Relaxed structures: amorphous Hf48Zr31Al21 oxynitride with 7% N

A learned potential made each cell by melting and quenching, and DFT then relaxed it at 0 K.

A cell of the glass, with its volume free (Al7Hf17N5O59Zr11), relaxed in r2SCAN+rVV10:
99
Lattice="10.5508 0 0 0 10.5508 0 0 0 10.5508" pbc="T T T"
N 6.23 0.76 0.118
O 8.992 1.422 0.123
Hf 1.263 5.75 0.051
O 7.758 6.32 0.457
O 0.864 3.779 0.635
O 1.79 8.634 0.605
O 5.681 3.65 0.693
Zr 5.799 5.711 0.719
O 3.102 2.213 0.836
O 4.038 10.043 0.836
O 10.217 6.771 1.011
Zr 8.038 10.434 1.179
Hf 2.25 0.36 1.309
O 8.383 3.815 1.415
O 4.584 7.368 1.554
Al 5.318 0.37 1.808
O 1.942 6.26 1.95
O 9.695 9.523 2.045
O 4.361 5.042 2.116
Hf 4.331 3.073 2.329
O 0.797 1.658 2.434
Al 1.024 3.398 2.381
Zr 8.699 5.754 2.357
Hf 0.733 7.934 2.427
O 6.035 1.956 2.53
O 6.539 9.779 2.512
Al 7.609 2.778 2.708
O 8.543 1.283 2.76
O 6.743 6.165 2.758
Al 3.517 6.497 2.816
O 1.496 9.849 2.829
O 3.819 0.806 2.884
O 10.372 4.422 3.133
O 2.526 3.58 3.266
Hf 10.19 0.362 3.486
O 9.65 7.277 3.547
O 2.241 7.856 3.902
N 7.786 4.115 4.012
O 4.937 3.484 4.398
O 4.57 8.916 4.408
Hf 2.96 10.195 4.358
Zr 6.477 9.161 4.512
Hf 6.126 5.352 4.553
N 3.98 6.009 4.573
O 8.778 9.652 4.943
O 1.035 0.097 4.982
Hf 9.615 3.918 4.959
O 9.647 1.821 5.106
O 6.361 0.531 5.183
Hf 3.046 4.245 5.158
O 7.023 7.257 5.248
O 3.197 1.449 5.467
O 9.977 5.791 5.559
O 1.113 3.483 5.656
Hf 9.396 7.699 5.69
Zr 2.856 7.455 5.853
Zr 5.142 1.978 6.075
Zr 8.24 0.711 6.261
Hf 1.101 1.574 6.264
O 3.071 9.517 6.341
O 0.679 7.762 6.426
O 7.1 2.502 6.535
O 6.606 5.182 6.6
O 2.225 5.636 6.655
O 4.174 3.759 6.791
O 6.752 9.172 6.963
O 10.193 0.441 7.122
O 9.307 4.054 7.077
O 4.397 6.919 7.162
Al 7.603 3.962 7.367
Zr 0.183 5.642 7.518
Zr 6.441 7.134 7.46
N 8.675 7.074 7.719
Al 3.382 10.538 7.76
O 2.225 1.363 7.943
N 5.021 0.907 8
O 8.029 0.649 8.281
Hf 3.749 5.201 8.274
O 1.743 4.569 8.828
O 0.015 2.578 8.901
O 2.819 9.278 8.879
Hf 6.445 10.076 8.875
Hf 9.973 0.626 9.099
O 7.446 3.431 9.067
O 0.756 7.078 9.056
O 5.613 5.665 9.17
O 5.528 8.311 9.228
O 3.921 3.369 9.279
O 10.204 9.232 9.442
O 9.848 5.243 9.513
Al 1.283 8.72 9.453
Hf 5.708 2.443 9.631
Hf 2.023 2.641 9.612
Zr 9.08 7.394 9.724
O 3.145 6.366 9.964
O 1.228 0.73 10.221
Hf 9.189 3.455 10.165
O 7.86 9.093 10.194
Zr 3.93 8.257 10.445

A cell of the glass, with its volume free (Al8Hf17N4O62Zr11), relaxed in r2SCAN+rVV10:
102
Lattice="10.6206 0 0 0 10.6206 0 0 0 10.6206" pbc="T T T"
Zr 8.879 4.182 0.061
Hf 3.009 6.341 0.145
Hf 5.312 8.913 0.109
O 7.093 5.219 0.255
Hf 9.015 0.821 0.477
Hf 9.873 7.524 0.452
O 5.173 2.14 0.705
O 1.181 7.385 0.689
O 1.996 2.606 0.784
O 0.956 0.07 1.336
Hf 3.972 3.614 1.298
Al 5.986 6.11 1.307
O 6.514 10.255 1.27
O 9.812 2.694 1.398
O 6.503 7.771 1.39
Hf 2.16 9.026 1.482
O 2.309 5.069 1.648
O 9.986 5.314 1.619
O 3.558 10.487 1.692
Al 2.295 1.193 1.804
O 3.478 7.511 1.958
O 9.037 7.666 2.245
Zr 0.675 3.853 2.346
O 9.009 10.434 2.259
N 4.932 5.105 2.423
Hf 5.4 0.818 2.605
O 3.673 2.149 2.699
Hf 7.414 9.005 2.781
O 7.09 1.684 3.03
O 7.688 4.476 2.964
O 1.28 1.689 3.247
O 1.087 8.932 3.19
Hf 10.607 0.079 3.41
Hf 3.156 6.14 3.425
Hf 9.027 5.978 3.45
O 5.529 9.539 3.58
O 7.105 7.048 3.822
O 1.162 6.206 3.943
O 2.39 4.076 3.977
O 10.12 4.126 4.045
Zr 8.202 2.808 4.268
Zr 6.103 5.054 4.289
O 4.799 1.023 4.606
O 9.386 1.208 4.561
O 8.117 9.407 4.62
Hf 2.971 2.151 4.677
O 3.071 7.907 4.799
O 4.351 5.749 5.038
O 9.686 7.185 4.983
Hf 0.922 8.028 5.038
O 6.259 3.215 5.08
O 7.905 5.398 5.336
Zr 4.367 9.598 5.364
O 0.049 9.841 5.37
O 2.521 0.289 5.541
Zr 1.057 4.694 5.569
O 1.266 2.67 5.834
Hf 7.807 7.666 5.813
Al 8.896 10.542 5.828
Al 5.613 1.754 6.243
O 4.024 2.699 6.294
O 8.519 3.126 6.344
O 5.897 8.39 6.261
O 7.32 0.857 6.444
O 1.322 6.775 6.587
Zr 3.577 6.571 6.835
O 4.961 0.127 6.907
Al 8.471 4.807 6.94
Zr 1.328 1.035 7.05
O 10.219 4.978 6.986
O 2.521 4.728 7.074
O 9.873 0.873 7.225
N 8.523 9.116 7.163
O 3.373 8.503 7.375
O 7.868 6.436 7.507
Zr 6.526 9.825 7.832
N 5.043 5.47 7.854
Hf 8.108 2.122 8.027
Zr 4.071 3.619 8.115
N 5.942 2.414 8.214
O 1.324 10.079 8.321
O 2.219 2.252 8.507
Hf 0.443 5.941 8.493
Hf 9.835 9.785 8.545
O 8.235 4.123 8.652
Al 2.172 8.547 8.688
O 2.378 6.614 8.897
O 0.276 7.961 8.875
Zr 6.564 6.115 8.984
O 8.036 0.272 9.099
O 6.411 8.198 9.169
O 5.457 10.555 9.571
O 10.364 1.461 9.719
O 0.398 4.233 9.747
Al 1.113 2.607 9.829
O 9.351 6.137 9.779
Al 6.036 1.6 9.904
O 3.648 4.386 10.102
O 3.175 8.678 10.233
O 7.714 2.298 10.426
O 4.962 6.669 10.518
O 9.431 9.403 10.528

A cell of the glass, with its volume free (Al7Hf17N5O59Zr11), relaxed in r2SCAN+rVV10:
99
Lattice="10.586 0 0 0 10.586 0 0 0 10.586" pbc="T T T"
Zr 0.279 10.375 0.146
Zr 4.872 1.071 0.224
O 3.765 4.097 0.176
O 8.933 3.403 0.451
Hf 3.3 8.2 0.564
N 9.017 9.514 0.552
Hf 8.275 7.507 0.724
O 6.494 0.041 0.803
O 2.788 1.215 0.768
Hf 7.065 4.234 0.816
Hf 8.112 1.349 1.045
O 1.292 3.463 1.138
O 10.046 1.206 1.673
Al 4.257 3.808 1.849
O 6.481 7.753 1.809
O 4.22 9.7 1.859
Zr 10.215 3.918 1.959
N 1.137 9.712 1.997
O 8.377 5.37 2.08
O 4.83 2.129 2.151
O 5.631 4.925 2.191
O 3.545 6.978 2.205
O 9.38 7.842 2.424
O 7.399 2.846 2.494
Hf 6.191 9.635 2.605
Zr 2.675 0.234 2.661
O 0.391 5.721 2.737
O 7.861 0.194 2.875
Zr 9.756 9.859 2.893
O 3.094 4.222 3.036
Hf 2.251 6.024 3.429
Hf 5.403 6.698 3.39
O 9.712 3.402 3.843
Al 10.172 7.061 3.802
O 2.372 1.732 4.035
Hf 6.121 2.077 3.958
Hf 7.964 4.732 3.986
O 5.3 0.196 4.133
O 6.512 8.333 4.201
O 1.221 7.493 4.392
O 10.264 0.425 4.634
Al 2.974 3.348 4.609
O 3.821 6.894 4.704
O 9.427 8.612 4.74
O 2.777 9.847 4.728
O 4.735 3.121 4.827
O 9.099 6.111 4.841
N 6.396 5.773 4.952
O 7.478 3.223 5.176
O 2.007 4.831 5.156
Zr 9.194 2.023 5.333
O 7.37 0.871 5.363
Al 2.596 0.884 5.62
Hf 7.736 7.538 5.693
Hf 2.667 8.144 5.778
Hf 5.905 10.484 6.209
O 2.578 2.677 6.299
Hf 10.282 9.711 6.351
O 10.385 3.131 6.596
O 4.168 0.877 6.662
Al 6.025 5.14 6.726
O 6.19 8.6 6.731
O 1.537 0.208 6.863
O 0.973 8.26 6.881
O 9.372 0.792 7.147
Zr 1.349 4.544 7.058
O 8.638 8.749 7.113
O 7.565 5.987 7.261
Al 3.996 2.627 7.424
O 3.662 8.88 7.426
O 5.631 3.432 7.485
O 10.401 5.918 7.607
O 4.957 6.121 7.776
O 2.286 6.32 7.75
O 6.668 0.656 8.042
O 8.264 3.345 8.307
O 2.97 3.901 8.322
Hf 10.019 2.231 8.444
Al 6.747 2.426 8.544
Zr 2.807 10.449 8.483
Zr 5.361 8.098 8.64
Zr 8.803 5.337 8.683
Hf 0.751 7.431 8.793
O 10.32 9.395 8.803
Zr 8.324 9.848 8.906
O 3.782 1.682 9.012
O 0.546 3.806 9.054
O 1.083 1.23 9.313
Hf 3.556 5.673 9.288
O 7.169 8.349 9.549
O 8.935 1.089 9.737
O 4.428 9.781 9.732
O 1.908 9.167 9.839
O 9.725 6.806 9.941
Hf 2.164 2.862 10.096
O 7.4 5.731 10.16
N 4.63 7.107 10.212
O 2.027 6.68 10.276
N 6.379 2.52 10.358

A cell of the glass, with its volume free (Al8Hf17N4O62Zr11), relaxed in r2SCAN+rVV10:
102
Lattice="10.7133 0 0 0 10.7133 0 0 0 10.7133" pbc="T T T"
O 8.093 7.55 0.05
Al 0.11 0.015 0.209
O 6.599 10.183 0.245
O 8.864 2.179 0.374
O 0.651 7.223 0.439
O 4.122 0.297 0.463
O 6.837 4.272 0.522
O 9.475 9.618 0.478
Al 6.389 8.337 0.603
Hf 0.037 2.968 0.819
Hf 2.605 7.877 0.769
O 1.149 4.785 0.905
Hf 4.656 5.117 0.899
Zr 7.216 1.226 1.012
Hf 3.58 2.103 1.048
O 6.096 6.617 1.304
Al 8.871 8.325 1.614
O 4.694 8.641 1.599
O 0.244 0.975 1.712
Al 10.711 5.831 1.811
O 5.631 2.012 2.005
O 3.437 3.851 2.13
Hf 7.729 5.107 2.135
O 9.206 6.672 2.08
N 9.75 4.193 2.223
O 3.541 6.451 2.193
O 7.235 8.623 2.313
O 2.11 8.958 2.497
O 8.305 0.617 2.74
O 3.066 1.103 2.795
O 5.677 4.751 2.797
Zr 3.92 9.893 2.932
O 9.75 9.241 2.979
O 1.013 6.521 3.137
Al 10.109 0.391 3.189
Zr 5.405 6.934 3.263
Al 5.877 3.07 3.404
O 7.637 3.335 3.402
Hf 2.492 5.109 3.429
Al 9.365 3.391 3.84
O 7.307 6.312 3.948
Hf 7.637 9.772 3.884
O 5.79 10.496 3.946
O 1.513 3.418 4.06
Hf 0.525 8.317 4.095
O 0.797 10.585 4.313
O 10.069 1.852 4.408
N 4.233 8.316 4.442
Hf 2.044 1.453 4.47
O 4.159 5.682 4.566
O 4.954 2.824 4.912
O 9.671 7.37 5.094
O 9.761 4.537 5.156
O 3.604 0.325 5.311
Al 8.429 5.782 5.335
O 9.103 10.127 5.318
O 1.841 5.625 5.455
O 6.953 8.799 5.629
O 7.167 4.531 5.815
O 1.585 8.481 5.777
Zr 5.135 9.643 5.842
Zr 3.136 7.138 5.893
Zr 5.332 4.565 5.996
Hf 0.906 4.003 6.126
Zr 10.153 0.82 6.378
N 2.214 2.392 6.357
Zr 8.798 8.458 6.647
Hf 4.104 1.699 6.83
O 8.135 6.511 6.95
O 4.523 6.167 7.06
O 3.844 8.707 7.243
O 10.403 2.683 7.302
O 1.075 0.284 7.434
O 5.431 0.189 7.455
O 5.074 3.314 7.602
O 8.695 0.793 7.667
O 10.54 8.727 7.754
Hf 1.827 9.171 8.032
O 1.712 4.242 8.074
O 2.046 7.08 8.189
O 8.204 8.36 8.542
O 3.315 1.103 8.611
Hf 1.488 2.139 8.606
O 7.982 4.17 8.69
Hf 7.864 6.286 8.944
Hf 4.234 7.102 8.853
Zr 8.955 2.344 8.966
O 9.942 6.269 9.221
O 5.868 5.746 9.276
Hf 6.109 3.634 9.351
Zr 4.976 10.32 9.525
O 10.64 1.2 9.647
Zr 1.175 5.493 9.605
O 5.674 8.345 9.615
O 6.802 1.777 9.659
O 10.566 3.704 9.687
Hf 9.946 8.277 9.677
O 3.3 8.896 9.72
O 0.972 9.51 9.958
N 3.255 6.175 10.384
O 4.44 3.429 10.458
O 1.925 2.328 10.685

A cell of the glass, with its volume free (Al7Hf17N5O59Zr11), relaxed in r2SCAN+rVV10:
99
Lattice="10.7085 0 0 0 10.7085 0 0 0 10.7085" pbc="T T T"
O 5.236 6.942 0.113
O 5.508 0.844 0.155
O 8.891 4.421 0.216
O 3.837 9.238 0.247
O 7.468 9.312 0.23
O 8.203 1.96 0.436
N 0.47 2.176 0.542
O 1.101 9.479 0.785
Hf 1.951 4.97 0.934
O 3.979 4.468 0.969
Hf 7.242 0.327 1.236
O 2.415 6.898 1.326
Al 4.027 7.823 1.299
Hf 5.756 5.424 1.4
Hf 9.646 3.128 1.51
Hf 3.974 0.173 1.614
Hf 8.526 8.004 1.614
Hf 0.505 0.492 1.725
O 9.305 10.159 1.84
O 0.157 4.733 1.948
O 10.291 7.314 2.083
O 7.543 6.206 2.163
O 5.721 10.124 2.358
Hf 1.274 8.25 2.491
O 2.293 0.766 2.643
O 4.833 6.908 2.603
O 3.296 8.968 2.748
O 2.333 4.4 3.031
O 4.644 1.695 3.095
O 5.83 4.293 3.125
O 7.656 0.887 3.168
O 10.249 1.63 3.199
O 8.761 3.621 3.271
O 8.047 8.61 3.481
O 0.592 9.874 3.589
Hf 0.511 5.425 3.825
Zr 3.953 3.542 3.864
Zr 7.534 5.081 3.946
Hf 9.192 10.451 4.041
Zr 5.961 0.293 4.261
N 1.574 7.135 4.271
Zr 3.84 7.512 4.382
O 9.406 6.014 4.525
Al 9.621 2.77 4.574
Hf 2.326 0.328 4.711
O 4.042 5.594 4.745
O 2.372 2.307 5.067
O 0.257 3.834 5.109
O 5.527 8.704 5.069
Hf 7.616 8.24 5.448
O 9.666 8.877 5.44
O 7.517 10.227 5.417
O 7.058 6.217 5.516
O 2.791 9.118 5.534
N 4.286 0.445 5.599
O 9.308 1.383 5.646
O 6.587 1.863 5.556
O 8.406 3.829 5.757
O 4.471 3.584 5.891
Zr 0.826 8.366 5.994
O 0.882 10.629 6.109
Al 1.523 3.302 6.246
Al 4.024 5.262 6.503
Al 7.897 2.359 6.641
Zr 9 5.694 6.63
O 2.302 4.764 6.833
O 0.191 6.315 6.829
O 3.897 7.227 6.779
Hf 4.539 9.465 6.801
Hf 5.064 1.932 6.866
O 8.383 7.502 7.309
Hf 10.318 0.668 7.514
O 0.893 2.404 7.615
O 6.585 2.939 7.918
O 5.594 0.257 7.99
O 1.116 8.281 8.027
O 6.042 8.435 8.034
O 8.914 2.073 8.118
N 4.684 5.203 8.263
O 9.019 10.05 8.275
Zr 1.611 6.04 8.382
O 8.822 4.904 8.511
O 3.455 9.923 8.474
O 3.905 2.122 8.671
Zr 4.716 7.09 8.842
O 0.847 0.193 9.041
Zr 7.883 8.695 8.96
Al 4.469 0.475 9.416
Zr 7.857 3.228 9.507
O 2.818 7.274 9.458
Zr 1.67 2.126 9.582
Hf 1.987 9.27 9.64
Hf 4.375 3.843 9.67
N 2.289 4.138 9.736
Al 9.458 5.745 9.964
O 0.461 5.931 10.023
O 8.672 7.255 10.268
O 6.26 4.14 10.523
O 2.971 0.838 10.59

A cell of the glass, with its volume free (Al8Hf17N4O62Zr11), relaxed in r2SCAN+rVV10:
102
Lattice="10.7476 0 0 0 10.7476 0 0 0 10.7476" pbc="T T T"
O 9.473 9.198 0.199
O 2.1 1.095 0.298
O 1.193 9.338 0.282
Al 10.594 10.522 0.298
O 2.474 3.797 0.644
O 3.848 8.078 0.726
Hf 0.061 7.623 0.817
Hf 0.75 2.451 0.928
O 5.035 2.094 0.966
O 1.383 6.031 1.122
Hf 7.716 8.964 1.204
O 6.424 4.485 1.324
Hf 2.867 9.943 1.27
O 9.38 3.126 1.368
O 9.002 6.981 1.411
N 7.306 0.238 1.537
O 10.469 0.663 1.83
Zr 8.366 5.057 1.78
O 6.179 7.993 2.148
Al 2.442 4.96 2.238
Al 4.451 7.503 2.312
O 4.077 5.774 2.432
Zr 5.344 3.216 2.709
O 0.888 3.286 2.7
O 0.406 8.584 2.683
O 2.769 0.578 2.754
N 3.303 8.754 3.147
O 7.419 2.851 3.291
O 3.361 3.605 3.328
O 7.316 5.897 3.287
O 8.33 9.239 3.29
Hf 9.74 2.618 3.408
Hf 7.029 0.452 3.495
O 5.222 1.333 3.62
O 9.337 4.6 3.73
N 1.848 5.812 3.825
Zr 10.312 10.171 3.802
Hf 6.928 7.683 4.114
Hf 1.683 7.872 4.137
O 0.426 1.19 4.179
Zr 3.869 10.511 4.245
O 8.793 0.974 4.307
O 5.926 9.698 4.386
Zr 1.898 2.605 4.47
O 5.53 4.288 4.513
O 5.079 7.111 4.527
Hf 3.87 5.493 4.747
Hf 7.499 4.413 4.825
O 10.318 7.213 4.891
O 1.292 9.647 5.111
O 0.068 3.372 5.191
Hf 0.473 5.359 5.337
O 2.931 1.258 5.451
O 7.711 6.122 5.814
O 2.411 4.219 5.892
O 9.627 9.866 5.877
O 7.811 2.875 6.134
O 2.089 6.977 6.067
O 7.367 8.429 6.058
O 4.297 10.068 6.273
Al 6.029 9.628 6.355
Zr 8.798 1.049 6.492
Hf 9.326 7.783 6.545
O 6.835 0.449 6.553
Al 0.631 10.113 6.731
O 4.575 5.711 6.756
O 4.738 2.745 6.86
O 10.705 1.025 7.194
O 10.535 6.054 7.193
Zr 3.679 0.934 7.326
Zr 6.385 6.686 7.424
O 0.143 8.64 7.642
Zr 3.484 4.201 7.698
Hf 6.529 2.554 7.799
O 5.65 8.566 7.8
O 1.965 10.628 7.886
O 6.631 4.589 8.043
Hf 1.583 7.223 7.996
O 9.358 3.977 8.234
O 8.339 6.969 8.217
O 8.265 1.426 8.429
N 2.49 2.404 8.497
Al 1.05 1.281 8.561
O 5.124 1.246 8.845
O 2.234 5.423 8.818
Al 9.462 5.688 8.767
O 3.041 8.198 8.795
O 4.492 3.967 9.553
O 5.719 6.654 9.556
O 0.093 6.507 9.742
Hf 4.772 8.474 9.708
Zr 9.065 2.905 9.764
O 10.571 1.191 9.936
O 6.956 2.738 9.946
Hf 6.265 4.788 10.08
O 0.247 3.763 10.243
Hf 3.574 2.295 10.315
O 8.382 5.038 10.322
Al 1.361 5.115 10.322
O 6.62 9.399 10.296
Zr 6.208 0.683 10.639
O 4.309 10.486 10.69
